Relaxed structures from a DFT study of interstitial F in Ge (Fd-3m)

They can include metastable forms and reference structures, such as a clean host or a free molecule. Learned potentials proposed many of the starting structures, and made any amorphous part.

A periodic cell (FGe256, charge +1), relaxed in HSE06:
257
Lattice="-11.372 11.372 11.372 11.372 -11.372 11.372 11.372 11.372 -11.372" pbc="T T T"
Ge 11.378 11.36 -8.537
Ge 7.104 7.105 -7.105
Ge 12.79 7.106 -7.106
Ge 9.947 9.951 -7.106
Ge 7.113 12.797 -7.107
Ge 8.527 5.687 -5.685
Ge 14.212 5.686 -5.686
Ge 5.685 8.53 -5.685
Ge 11.371 8.529 -5.687
Ge 8.53 11.374 -5.685
Ge 5.687 14.217 -5.688
Ge 7.106 4.265 -4.263
Ge 12.79 4.267 -4.265
Ge 9.95 7.109 -4.265
Ge 7.106 9.951 -4.265
Ge 4.265 12.794 -4.267
Ge 9.948 12.792 -4.257
Ge 8.53 2.846 -2.844
Ge 14.209 2.848 -2.841
Ge 5.684 5.688 -2.843
Ge 11.371 5.689 -2.844
Ge 17.053 5.689 -2.843
Ge 8.531 8.532 -2.846
Ge 5.685 11.374 -2.846
Ge 2.844 14.215 -2.845
Ge 2.842 19.898 -2.845
Ge 12.793 1.434 -1.409
Ge 4.274 4.26 -1.409
Ge 9.951 4.265 -1.423
Ge 15.63 4.269 -1.423
Ge 1.411 7.107 -1.406
Ge 7.111 7.111 -1.422
Ge 12.792 7.109 -1.423
Ge 4.262 9.953 -1.424
Ge 9.952 9.952 -1.421
Ge 7.106 12.795 -1.422
Ge 4.265 15.637 -1.424
Ge 1.423 18.475 -1.424
Ge 8.53 0 0.003
Ge 14.209 0.001 0.004
Ge 5.704 2.847 0.003
Ge 11.37 2.849 0.006
Ge 17.045 2.838 -0.005
Ge 8.533 5.689 -0.003
Ge 14.212 5.689 0.001
Ge 2.963 5.802 0
Ge 0.004 8.544 0.005
Ge 11.374 8.53 -0.002
Ge 5.734 8.581 -0.008
Ge 2.844 11.377 -0.004
Ge 8.546 11.391 -0.004
Ge 5.685 14.218 -0.002
Ge 2.843 17.056 -0.001
F 0.566 3.755 0.654
Ge 7.107 -1.421 1.42
Ge 12.79 -1.422 1.424
Ge 21.218 1.314 1.432
Ge 4.276 1.426 1.41
Ge 9.952 1.421 1.423
Ge 15.631 1.42 1.425
Ge 7.119 4.27 1.427
Ge 12.794 4.264 1.422
Ge 18.463 4.261 1.417
Ge -1.404 7.106 1.415
Ge 9.954 7.107 1.418
Ge 1.426 9.963 1.427
Ge 7.137 9.982 1.425
Ge 4.262 12.798 1.417
Ge 1.414 15.638 1.415
Ge -1.425 18.475 1.425
Ge 1.418 21.304 1.419
Ge 4.349 7.195 1.452
Ge 1.79 4.644 1.795
Ge 8.527 -2.842 2.842
Ge 14.213 -2.842 2.844
Ge 5.684 -0.003 2.844
Ge 11.371 -0.001 2.846
Ge 17.055 0.002 2.845
Ge 8.533 2.841 2.846
Ge 14.212 2.843 2.846
Ge 11.371 5.681 2.838
Ge 17.052 5.688 2.844
Ge -2.841 8.521 2.84
Ge 8.536 8.531 2.836
Ge -0.005 11.377 2.845
Ge 5.689 11.384 2.837
Ge -2.845 14.215 2.845
Ge 2.829 14.215 2.83
Ge -0.002 17.056 2.844
Ge 2.844 19.894 2.845
Ge 2.933 2.821 2.933
Ge 5.714 5.7 2.855
Ge 2.858 8.564 2.859
Ge 0.006 5.813 2.975
Ge 4.241 15.641 4.242
Ge 7.105 -4.261 4.261
Ge 12.791 -4.263 4.264
Ge 4.262 -1.423 4.263
Ge 9.949 -1.423 4.266
Ge 15.634 -1.421 4.268
Ge 1.407 1.426 4.275
Ge 7.109 1.421 4.265
Ge 12.793 1.419 4.267
Ge -1.406 4.261 4.272
Ge 4.325 4.29 4.326
Ge 9.954 4.262 4.265
Ge 15.635 4.263 4.265
Ge 7.126 7.118 4.277
Ge 12.796 7.095 4.252
Ge 9.955 9.946 4.254
Ge -1.425 9.954 4.264
Ge 4.277 9.975 4.277
Ge -4.267 12.795 4.266
Ge 1.416 12.799 4.263
Ge 7.104 12.801 4.255
Ge -1.425 15.637 4.266
Ge 1.453 7.204 4.36
Ge 5.685 -2.843 5.686
Ge 11.371 -2.845 5.688
Ge 2.842 -0.002 5.684
Ge 8.529 -0.002 5.688
Ge 14.214 -0.002 5.689
Ge 0.002 2.847 5.704
Ge 5.721 2.838 5.722
Ge 11.373 2.841 5.687
Ge -2.843 5.687 5.683
Ge 2.855 5.701 5.717
Ge 8.537 5.681 5.69
Ge 14.214 5.685 5.686
Ge -5.686 8.529 5.686
Ge 5.687 8.531 5.688
Ge 11.368 8.507 5.663
Ge -0.011 8.586 5.741
Ge -2.847 11.375 5.686
Ge 2.835 11.383 5.69
Ge 8.517 11.359 5.664
Ge -5.688 14.217 5.687
Ge -0.003 14.218 5.687
Ge 5.649 14.212 5.65
Ge 7.047 15.647 7.049
Ge 4.261 -4.261 7.107
Ge 9.95 -4.266 7.113
Ge 15.633 -4.266 7.107
Ge 1.419 -1.42 7.107
Ge 7.107 -1.422 7.108
Ge 12.791 -1.424 7.11
Ge 4.263 1.421 7.11
Ge 9.951 1.421 7.108
Ge -4.263 4.265 7.107
Ge 1.426 4.27 7.12
Ge 7.128 4.268 7.129
Ge 12.795 4.263 7.107
Ge -7.106 7.106 7.106
Ge -1.424 7.11 7.113
Ge 4.276 7.119 7.128
Ge 9.955 7.1 7.105
Ge 7.104 9.949 7.106
Ge 12.798 9.913 7.068
Ge -4.265 9.951 7.107
Ge 1.424 9.985 7.141
Ge -7.107 12.796 7.112
Ge -1.423 12.795 7.107
Ge 4.253 12.801 7.105
Ge 9.934 12.78 7.075
Ge 8.426 14.181 8.428
Ge 14.207 -8.515 8.523
Ge 11.374 -5.705 8.526
Ge 14.211 -2.851 8.531
Ge 2.841 -2.841 8.528
Ge 8.53 -2.843 8.531
Ge 0.002 0 8.531
Ge 5.686 -0.002 8.53
Ge 11.373 0.001 8.529
Ge -2.846 2.845 8.53
Ge 2.845 2.841 8.534
Ge 8.539 2.84 8.541
Ge -5.685 5.687 8.528
Ge -0.005 5.689 8.534
Ge 5.689 5.681 8.539
Ge 11.374 5.682 8.529
Ge -2.847 8.531 8.533
Ge 2.835 8.531 8.538
Ge 8.518 8.511 8.518
Ge 11.345 11.307 8.462
Ge -5.685 11.374 8.531
Ge -0.005 11.393 8.55
Ge 5.661 11.359 8.517
Ge 9.814 -7.119 9.813
Ge 9.948 -1.417 9.95
Ge 12.793 1.424 9.948
Ge 9.937 9.923 9.939
Ge -7.106 9.951 9.949
Ge -4.258 12.792 9.948
Ge 7.072 12.779 9.935
Ge 7.113 -4.267 9.953
Ge 4.265 -1.424 9.95
Ge 1.422 1.42 9.953
Ge 7.106 1.421 9.952
Ge -1.424 4.265 9.952
Ge 4.264 4.261 9.955
Ge 9.954 4.265 9.955
Ge -4.266 7.109 9.951
Ge 1.416 7.107 9.955
Ge 7.105 7.1 9.957
Ge 4.252 9.946 9.956
Ge -1.422 9.952 9.953
Ge 10.993 -8.896 10.996
Ge 8.453 11.298 11.345
Ge 8.528 -5.706 11.377
Ge 5.687 -2.846 11.372
Ge 2.845 -0.002 11.372
Ge 8.527 0.001 11.374
Ge 0.003 2.847 11.371
Ge 5.686 2.841 11.374
Ge 11.37 2.842 11.371
Ge -2.845 5.688 11.372
Ge 2.835 5.679 11.372
Ge 8.528 5.682 11.375
Ge -5.688 8.529 11.373
Ge -0.003 8.53 11.375
Ge 5.658 8.504 11.369
Ge 11.366 8.517 11.367
Ge -8.536 11.359 11.382
Ge 4.263 -4.263 12.792
Ge 1.423 -1.422 12.791
Ge 7.109 -1.424 12.793
Ge -1.412 1.432 12.794
Ge 4.266 1.419 12.794
Ge 9.947 1.424 12.793
Ge -4.266 4.267 12.791
Ge 1.419 4.263 12.795
Ge 7.106 4.262 12.795
Ge -7.108 7.106 12.791
Ge -1.424 7.109 12.794
Ge 4.248 7.093 12.797
Ge 7.062 9.908 12.801
Ge 8.526 -8.516 14.205
Ge 2.843 -2.842 14.214
Ge 0.003 0.001 14.211
Ge 5.688 -0.002 14.215
Ge -2.843 2.848 14.21
Ge 2.844 2.842 14.213
Ge -5.688 5.686 14.213
Ge 0 5.688 14.213
Ge 5.684 5.684 14.215
Ge 8.526 8.525 14.216
Ge 7.107 -4.266 15.634
Ge 4.266 -1.421 15.636
Ge 1.424 1.419 15.632
Ge -1.425 4.269 15.631
Ge 4.264 4.263 15.635
Ge -0.006 2.838 17.045
Ge 2.844 0.002 17.056
Ge -2.846 5.688 17.053
Ge 2.844 5.688 17.052
Ge 1.416 4.261 18.463
Ge 1.438 1.325 21.228

A periodic cell (FGe256, charge -1), relaxed in HSE06:
257
Lattice="-11.372 11.372 11.372 11.372 -11.372 11.372 11.372 11.372 -11.372" pbc="T T T"
Ge 7.107 7.109 -7.108
Ge 12.794 7.11 -7.11
Ge 9.949 9.95 -7.108
Ge 7.114 12.795 -7.106
Ge 8.528 5.688 -5.687
Ge 14.203 5.685 -5.685
Ge 5.683 8.526 -5.684
Ge 11.37 8.529 -5.687
Ge 8.531 11.374 -5.684
Ge 5.686 14.216 -5.688
Ge 7.108 4.265 -4.264
Ge 12.804 4.253 -4.253
Ge 18.473 4.259 -4.259
Ge 4.264 7.105 -4.262
Ge 9.947 7.11 -4.263
Ge 7.105 9.952 -4.266
Ge 11.372 5.685 -2.854
Ge 2.841 2.842 -2.842
Ge 8.531 2.844 -2.844
Ge 14.233 2.824 -2.824
Ge 5.685 5.685 -2.842
Ge 2.843 8.53 -2.843
Ge 8.525 8.532 -2.844
Ge 14.213 8.526 -2.844
Ge 5.684 11.373 -2.844
Ge 2.844 14.214 -2.844
Ge 8.527 14.214 -2.843
Ge 5.684 17.057 -2.843
Ge 7.11 1.421 -1.421
Ge 12.768 1.421 -1.421
F 15.636 1.421 -1.421
Ge 18.504 1.421 -1.421
Ge 4.264 4.263 -1.421
Ge 9.948 4.272 -1.422
Ge 15.636 4.289 -1.421
Ge 1.423 7.11 -1.421
Ge 7.105 7.11 -1.421
Ge 12.785 7.109 -1.422
Ge 4.264 9.952 -1.421
Ge 9.947 9.953 -1.421
Ge 1.422 12.794 -1.421
Ge 7.105 12.794 -1.421
Ge 4.264 15.635 -1.421
Ge 1.423 18.477 -1.421
Ge 2.841 0.001 -0.001
Ge 8.531 -0.001 0.001
Ge 14.233 0.019 -0.019
Ge 19.914 0.001 -0.001
Ge -0.003 2.844 0.001
Ge 5.687 2.842 -0.001
Ge 11.358 2.842 -0.001
Ge 17.038 2.824 -0.019
Ge 2.842 5.685 -0.001
Ge 8.526 5.689 -0.002
Ge 14.215 5.7 -0.001
Ge 0.002 8.532 0.002
Ge 5.684 8.53 0
Ge 11.368 8.531 -0.002
Ge 2.843 11.373 0.002
Ge 8.527 11.373 0
Ge 0.001 14.214 0
Ge 5.684 14.214 0.002
Ge 2.843 17.057 0
Ge 0.001 19.898 -0.002
Ge 1.419 -1.42 1.42
Ge 7.108 -1.422 1.422
Ge 12.804 -1.41 1.411
Ge 18.473 -1.416 1.416
Ge -1.421 1.423 1.429
Ge 4.264 1.422 1.42
Ge 9.948 1.42 1.429
Ge 15.636 1.421 1.447
Ge 1.42 4.265 1.422
Ge 7.108 4.263 1.42
Ge 12.798 4.259 1.416
Ge 18.468 4.253 1.411
Ge -1.42 7.11 1.42
Ge 4.264 7.105 1.42
Ge 9.951 7.106 1.422
Ge 1.422 9.952 1.423
Ge 7.107 9.95 1.423
Ge 4.264 12.794 1.425
Ge 1.421 15.637 1.423
Ge 7.105 15.635 1.423
Ge -1.423 18.481 1.422
Ge 2.841 -2.84 2.84
Ge 8.528 -2.845 2.845
Ge 14.203 -2.842 2.842
Ge 19.895 -2.838 2.838
Ge 0.001 0.002 2.846
Ge 5.685 0.001 2.842
Ge 11.372 -0.011 2.842
Ge 2.842 2.842 2.842
Ge 8.526 2.841 2.846
Ge -0.001 5.688 2.845
Ge 5.687 5.683 2.84
Ge 11.377 5.681 2.838
Ge -2.842 8.529 2.845
Ge 2.844 8.526 2.841
Ge 8.53 8.527 2.843
Ge -0.004 11.374 2.841
Ge 5.686 11.371 2.846
Ge 2.841 14.216 2.846
Ge -0.002 17.06 2.843
Ge 17.056 0.001 2.857
Ge 14.215 2.842 2.857
Ge 7.107 -4.266 4.266
Ge 12.794 -4.267 4.267
Ge 4.264 -1.419 4.262
Ge 9.947 -1.42 4.267
Ge 15.634 -1.429 4.266
Ge 1.423 1.421 4.267
Ge 7.105 1.422 4.267
Ge 12.785 1.42 4.266
Ge -1.42 4.263 4.267
Ge 4.264 4.263 4.262
Ge 9.951 4.265 4.264
Ge 15.637 4.272 4.266
Ge -4.267 7.11 4.267
Ge 1.421 7.109 4.266
Ge 7.105 7.105 4.262
Ge 12.793 7.106 4.264
Ge 4.265 9.943 4.263
Ge -1.421 9.95 4.266
Ge 9.952 9.952 4.262
Ge 1.413 12.795 4.263
Ge 7.114 12.792 4.263
Ge -1.425 15.635 4.262
Ge 4.263 15.644 4.263
Ge 8.523 -5.691 5.692
Ge 14.213 -5.689 5.689
Ge 5.683 -2.841 5.683
Ge 11.37 -2.845 5.686
Ge 2.843 0 5.688
Ge 8.525 -0.001 5.689
Ge 14.213 -0.001 5.684
Ge 0.002 2.844 5.689
Ge 5.684 2.843 5.688
Ge 11.368 2.841 5.688
Ge -2.842 5.688 5.686
Ge 2.844 5.684 5.684
Ge 8.53 5.686 5.685
Ge 14.216 5.689 5.688
Ge -5.685 8.532 5.689
Ge 0.005 8.534 5.692
Ge 5.696 8.53 5.687
Ge 11.371 8.527 5.685
Ge -2.846 11.374 5.683
Ge 2.843 11.373 5.673
Ge 8.527 11.361 5.687
Ge -5.687 14.214 5.688
Ge 0 14.226 5.687
Ge 5.684 14.214 5.673
Ge 12.791 -7.109 7.109
Ge 4.263 -4.263 7.1
Ge 9.949 -4.266 7.108
Ge 1.421 -1.423 7.108
Ge 7.105 -1.423 7.109
Ge 12.793 -1.422 7.107
Ge -1.42 1.421 7.11
Ge 4.264 1.422 7.109
Ge 9.947 1.422 7.11
Ge 15.636 1.421 7.105
Ge -4.265 4.265 7.107
Ge 1.422 4.266 7.109
Ge 7.107 4.266 7.108
Ge 12.794 4.263 7.106
Ge -7.108 7.11 7.11
Ge -1.421 7.109 7.108
Ge 4.265 7.106 7.1
Ge 9.952 7.105 7.109
Ge -4.264 9.952 7.109
Ge 1.426 9.956 7.113
Ge 7.096 9.962 7.119
Ge -7.108 12.794 7.109
Ge -1.424 12.795 7.1
Ge 4.264 12.793 7.083
Ge 8.542 -8.53 8.53
Ge 5.684 -5.672 8.53
Ge 11.373 -5.683 8.531
Ge 8.531 -2.841 8.531
Ge 0.001 0 8.53
Ge 5.684 -0.001 8.53
Ge 11.373 0.001 8.529
Ge 2.844 2.844 8.53
Ge 8.527 2.843 8.53
Ge -0.004 5.684 8.531
Ge 5.686 5.689 8.528
Ge 11.374 5.683 8.528
Ge -8.53 8.53 8.53
Ge -2.846 8.526 8.531
Ge 2.843 8.515 8.53
Ge 8.527 8.53 8.518
Ge -5.685 11.373 8.53
Ge -0.014 11.373 8.53
Ge 5.666 11.391 8.548
Ge 11.369 11.371 8.528
Ge 7.114 7.106 9.949
Ge 9.951 9.943 9.949
Ge 12.79 -9.95 9.951
Ge 9.951 -7.1 9.952
Ge 7.114 -4.263 9.952
Ge 4.264 -1.424 9.951
Ge 9.952 -1.419 9.951
Ge 1.422 1.422 9.951
Ge 7.105 1.421 9.951
Ge -1.425 4.263 9.951
Ge 4.264 4.268 9.951
Ge 9.952 4.262 9.951
Ge -4.267 7.105 9.951
Ge 1.413 7.106 9.952
Ge -1.424 9.943 9.952
Ge 4.264 9.926 9.951
Ge -7.108 9.952 9.951
Ge 8.527 -5.687 11.383
Ge 5.686 -2.846 11.373
Ge 2.843 -0.001 11.371
Ge 8.527 0 11.371
Ge 0.001 2.843 11.371
Ge 5.684 2.844 11.371
Ge -2.847 5.683 11.374
Ge 2.841 5.689 11.373
Ge 8.531 5.684 11.37
Ge -5.687 8.53 11.371
Ge 0 8.53 11.383
Ge 5.684 8.515 11.371
Ge 4.265 -4.263 12.801
Ge 1.422 -1.423 12.792
Ge 7.107 -1.423 12.794
Ge -1.42 1.422 12.792
Ge 4.264 1.422 12.792
Ge 9.947 1.421 12.792
Ge 1.421 4.266 12.794
Ge 7.105 4.266 12.792
Ge -7.108 7.11 12.792
Ge -1.425 7.105 12.792
Ge 4.262 7.106 12.801
Ge 8.527 -8.518 14.214
Ge 5.696 -5.687 14.214
Ge 2.844 -2.841 14.218
Ge 0.002 -0.001 14.212
Ge 5.684 0 14.214
Ge -2.841 2.841 14.213
Ge 2.843 2.843 14.214
Ge 8.525 2.844 14.212
Ge -5.689 5.689 14.213
Ge -0.002 5.686 14.217
Ge 5.683 5.684 14.218
Ge 4.264 -1.419 15.639
Ge 1.423 1.422 15.634
Ge 7.105 1.421 15.634
Ge -1.423 4.265 15.638
Ge 4.264 4.262 15.639
Ge 2.842 0.001 17.06
Ge 0.001 2.841 17.055
Ge 1.42 -1.422 18.48
Ge -1.421 1.42 18.472

A periodic cell (FGe256, charge +1), relaxed in r2SCAN:
257
Lattice="-11.3521 11.3521 11.3521 11.3521 -11.3521 11.3521 11.3521 11.3521 -11.3521" pbc="T T T"
Ge 11.358 11.337 -8.522
Ge 7.093 7.092 -7.092
Ge 12.769 7.093 -7.093
Ge 9.93 9.931 -7.092
Ge 7.105 12.776 -7.095
Ge 8.514 5.676 -5.675
Ge 14.189 5.676 -5.675
Ge 5.676 8.514 -5.675
Ge 11.353 8.513 -5.676
Ge 8.517 11.354 -5.674
Ge 5.68 14.192 -5.678
Ge 7.097 4.257 -4.255
Ge 12.769 4.259 -4.257
Ge 4.256 7.093 -4.257
Ge 9.934 7.096 -4.257
Ge 7.096 9.933 -4.257
Ge 4.26 12.772 -4.259
Ge 9.932 12.769 -4.249
Ge 8.517 2.84 -2.839
Ge 14.186 2.843 -2.835
Ge 5.678 5.68 -2.839
Ge 11.353 5.678 -2.838
Ge 2.834 8.504 -2.836
Ge 8.518 8.517 -2.84
Ge 5.676 11.353 -2.841
Ge 2.841 14.19 -2.84
Ge 12.773 1.433 -1.404
Ge 4.272 4.252 -1.408
Ge 9.936 4.257 -1.419
Ge 15.605 4.261 -1.42
Ge 1.407 7.091 -1.404
Ge 7.101 7.099 -1.419
Ge 12.772 7.096 -1.419
Ge 4.255 9.935 -1.421
Ge 9.936 9.934 -1.418
Ge 1.42 12.773 -1.421
Ge 7.094 12.771 -1.419
Ge 4.259 15.609 -1.422
Ge 1.422 18.443 -1.421
Ge 8.517 -0.001 0.004
Ge 14.186 0.001 0.006
Ge 5.696 2.84 0.003
Ge 11.352 2.845 0.009
Ge 17.017 2.833 -0.005
Ge 8.52 5.679 -0.003
Ge 14.189 5.679 0.002
Ge 2.952 5.781 -0.002
Ge 0.005 8.527 0.007
Ge 11.355 8.515 -0.001
Ge 5.722 8.562 -0.007
Ge 2.84 11.356 -0.003
Ge 8.531 11.369 -0.003
Ge 5.677 14.193 -0.002
Ge 2.84 17.026 -0.001
F 0.453 3.827 0.688
Ge 7.097 -1.419 1.418
Ge 12.769 -1.419 1.423
Ge 21.186 1.311 1.427
Ge 4.273 1.419 1.408
Ge 9.936 1.418 1.422
Ge 15.606 1.417 1.423
Ge 7.108 4.262 1.425
Ge 12.773 4.259 1.422
Ge 18.434 4.253 1.414
Ge -1.395 7.089 1.415
Ge 9.938 7.094 1.416
Ge 4.336 7.176 1.448
Ge 1.425 9.945 1.425
Ge 7.123 9.962 1.423
Ge 4.257 12.776 1.415
Ge 1.412 15.61 1.411
Ge -1.421 18.442 1.423
Ge 1.417 21.266 1.418
Ge 1.778 4.632 1.788
Ge 8.514 -2.837 2.838
Ge 14.191 -2.837 2.839
Ge 5.678 -0.004 2.841
Ge 11.353 -0.002 2.842
Ge 17.028 0.003 2.842
Ge 8.519 2.836 2.842
Ge 14.189 2.838 2.842
Ge 5.703 5.688 2.849
Ge 11.353 5.673 2.836
Ge -2.833 8.504 2.835
Ge 8.521 8.515 2.832
Ge -0.004 11.357 2.84
Ge 5.682 11.364 2.833
Ge -2.838 14.19 2.84
Ge 2.824 14.189 2.824
Ge 0 17.026 2.84
Ge -2.841 19.861 2.839
Ge 2.841 19.858 2.841
Ge 2.916 2.808 2.915
Ge 2.855 8.55 2.855
Ge 0.018 5.813 2.982
Ge 12.776 7.086 4.249
Ge 9.938 9.928 4.247
Ge 7.094 12.779 4.249
Ge 4.233 15.613 4.233
Ge 7.094 -4.254 4.254
Ge 12.771 -4.255 4.257
Ge 4.256 -1.422 4.256
Ge 9.933 -1.421 4.259
Ge 15.609 -1.418 4.261
Ge 1.403 1.42 4.268
Ge 7.099 1.419 4.259
Ge 12.772 1.416 4.26
Ge -1.398 4.256 4.264
Ge 4.308 4.28 4.309
Ge 9.938 4.254 4.258
Ge 15.61 4.255 4.258
Ge -4.255 7.093 4.255
Ge 7.113 7.104 4.269
Ge -1.422 9.937 4.257
Ge 4.272 9.958 4.27
Ge -4.258 12.772 4.259
Ge 1.414 12.776 4.256
Ge -1.421 15.609 4.258
Ge 1.455 7.201 4.363
Ge 5.638 14.187 5.638
Ge 5.677 -2.839 5.677
Ge 11.352 -2.841 5.678
Ge 2.838 -0.004 5.675
Ge 8.516 -0.003 5.679
Ge 14.191 -0.002 5.68
Ge 0.004 2.842 5.695
Ge 5.706 2.834 5.707
Ge 11.355 2.836 5.678
Ge -2.835 5.677 5.674
Ge 2.852 5.691 5.709
Ge 8.523 5.671 5.68
Ge 14.192 5.675 5.677
Ge -5.674 8.514 5.676
Ge 5.678 8.516 5.679
Ge 11.349 8.496 5.658
Ge -0.01 8.577 5.737
Ge 8.505 11.338 5.655
Ge -2.841 11.355 5.677
Ge 2.832 11.363 5.68
Ge -5.676 14.193 5.677
Ge -0.002 14.193 5.677
Ge 7.032 15.621 7.033
Ge 4.255 -4.254 7.096
Ge 9.934 -4.26 7.1
Ge 1.417 -1.419 7.096
Ge 7.096 -1.421 7.096
Ge 12.77 -1.422 7.099
Ge 4.257 1.418 7.097
Ge 9.935 1.418 7.096
Ge -4.254 4.258 7.095
Ge 1.425 4.262 7.109
Ge 7.113 4.26 7.114
Ge 12.774 4.255 7.095
Ge -7.092 7.094 7.094
Ge -1.42 7.098 7.102
Ge 4.271 7.105 7.117
Ge 9.939 7.088 7.093
Ge -4.256 9.933 7.095
Ge 7.094 9.932 7.094
Ge 12.777 9.903 7.064
Ge 1.423 9.971 7.133
Ge -7.091 12.772 7.099
Ge -1.418 12.773 7.096
Ge 4.247 12.778 7.092
Ge 9.919 12.758 7.063
Ge 8.406 14.154 8.407
Ge 14.189 -8.497 8.506
Ge 5.673 -5.673 8.515
Ge 11.354 -5.698 8.51
Ge 2.838 -2.837 8.514
Ge 8.517 -2.839 8.517
Ge 0.003 0 8.517
Ge 5.677 -0.003 8.515
Ge 11.354 0 8.515
Ge -2.839 2.839 8.516
Ge 2.842 2.835 8.52
Ge 8.523 2.834 8.523
Ge -5.674 5.677 8.514
Ge -0.004 5.678 8.52
Ge 5.682 5.672 8.525
Ge 11.356 5.672 8.514
Ge -8.513 8.511 8.513
Ge -2.84 8.516 8.519
Ge 2.831 8.516 8.523
Ge 8.506 8.498 8.504
Ge 5.652 11.338 8.503
Ge 11.33 11.3 8.461
Ge -5.673 11.354 8.516
Ge -0.003 11.376 8.539
Ge 9.793 -7.114 9.788
Ge 7.105 -4.261 9.937
Ge 4.26 -1.422 9.933
Ge 9.933 -1.416 9.933
Ge 1.422 1.417 9.936
Ge 7.095 1.418 9.934
Ge -1.42 4.256 9.936
Ge 4.258 4.254 9.938
Ge 9.936 4.257 9.936
Ge -4.257 7.095 9.935
Ge 1.415 7.093 9.939
Ge 7.095 7.089 9.941
Ge -7.09 9.931 9.931
Ge -1.418 9.934 9.937
Ge 4.246 9.928 9.939
Ge 9.922 9.907 9.923
Ge -4.248 12.768 9.931
Ge 7.06 12.755 9.917
Ge 10.978 -8.871 10.983
Ge 11.351 2.837 11.35
Ge 5.65 8.488 11.35
Ge 11.348 8.502 11.348
Ge 8.439 11.278 11.326
Ge 8.52 -5.7 11.356
Ge 5.68 -2.842 11.353
Ge 2.843 -0.003 11.353
Ge 8.514 0 11.354
Ge 0.005 2.84 11.352
Ge 5.678 2.835 11.355
Ge -2.838 5.677 11.353
Ge 2.831 5.668 11.353
Ge 8.516 5.672 11.356
Ge -5.675 8.513 11.354
Ge -0.001 8.515 11.356
Ge -8.514 11.336 11.364
Ge 4.258 -4.256 12.771
Ge 1.423 -1.42 12.77
Ge 7.099 -1.423 12.771
Ge -1.409 1.428 12.772
Ge 4.26 1.415 12.772
Ge 9.931 1.421 12.77
Ge -4.257 4.259 12.769
Ge 1.418 4.254 12.773
Ge 7.095 4.255 12.773
Ge -7.094 7.093 12.769
Ge -1.419 7.095 12.772
Ge 4.242 7.08 12.775
Ge 7.05 9.891 12.779
Ge 8.517 -8.5 14.178
Ge 5.673 -5.675 14.192
Ge 2.84 -2.837 14.191
Ge 0.004 0 14.186
Ge 5.68 -0.002 14.191
Ge -2.836 2.843 14.186
Ge 2.841 2.836 14.189
Ge -5.676 5.675 14.188
Ge 0.002 5.678 14.189
Ge 5.676 5.674 14.191
Ge 4.261 -1.419 15.609
Ge 1.423 1.416 15.605
Ge -1.42 4.261 15.605
Ge 4.258 4.254 15.608
Ge 2.84 0.001 17.027
Ge -0.005 2.833 17.016
Ge -2.84 5.678 17.023
Ge 2.841 5.678 17.022
Ge 1.416 4.254 18.43
Ge 1.448 1.34 21.208
